Relaxed crystal structures

Pd3Te4 (R-3m), relaxed in r2SCAN+rVV10:
{"group": "R-3m", "cell": {"a": 4.075, "c": 34.232}, "sites": [["Pd", "3a", 0, 0, 0], ["Pd", "6c", 0, 0, 0.0857], ["Te", "6c", 0, 0, 0.3771], ["Te", "6c", 0, 0, 0.7922]]}

Ir3Te4 (R-3m), relaxed in r2SCAN+rVV10:
{"group": "R-3m", "cell": {"a": 4.015, "c": 34.68}, "sites": [["Ir", "3a", 0, 0, 0], ["Ir", "6c", 0, 0, 0.0809], ["Te", "6c", 0, 0, 0.3748], ["Te", "6c", 0, 0, 0.7862]]}

Pt3Te4 (R-3m), relaxed in r2SCAN+rVV10:
{"group": "R-3m", "cell": {"a": 3.996, "c": 35.966}, "sites": [["Pt", "3a", 0, 0, 0], ["Pt", "6c", 0, 0, 0.1464], ["Te", "6c", 0, 0, 0.7051], ["Te", "6c", 0, 0, 0.4459]]}

Pd3Te4 (R-3m), relaxed in r2SCAN+rVV10:
{"group": "R-3m", "cell": {"a": 4.025, "c": 34.812}, "sites": [["Pd", "3a", 0, 0, 0], ["Pd", "6c", 0, 0, 0.147], ["Te", "6c", 0, 0, 0.7061], ["Te", "6c", 0, 0, 0.4454]]}

Pd2IrTe4 (R-3m), relaxed in r2SCAN+rVV10:
{"group": "R-3m", "cell": {"a": 3.985, "c": 35.534}, "sites": [["Ir", "3a", 0, 0, 0], ["Pd", "6c", 0, 0, 0.1473], ["Te", "6c", 0, 0, 0.7043], ["Te", "6c", 0, 0, 0.4459]]}

Pd4Te3 (R-3m), relaxed in r2SCAN+rVV10:
{"group": "R-3m", "cell": {"a": 4, "c": 30.917}, "sites": [["Te", "3a", 0, 0, 0], ["Pd", "6c", 0, 0, 0.7174], ["Te", "6c", 0, 0, 0.4345], ["Pd", "6c", 0, 0, 0.8106]]}

Pd3Te4 (R-3m), relaxed in vdW-DF-cx:
{"group": "R-3m", "cell": {"a": 4.023, "c": 34.366}, "sites": [["Pd", "3a", 0, 0, 0], ["Pd", "6c", 0, 0, 0.147], ["Te", "6c", 0, 0, 0.7066], ["Te", "6c", 0, 0, 0.4448]]}
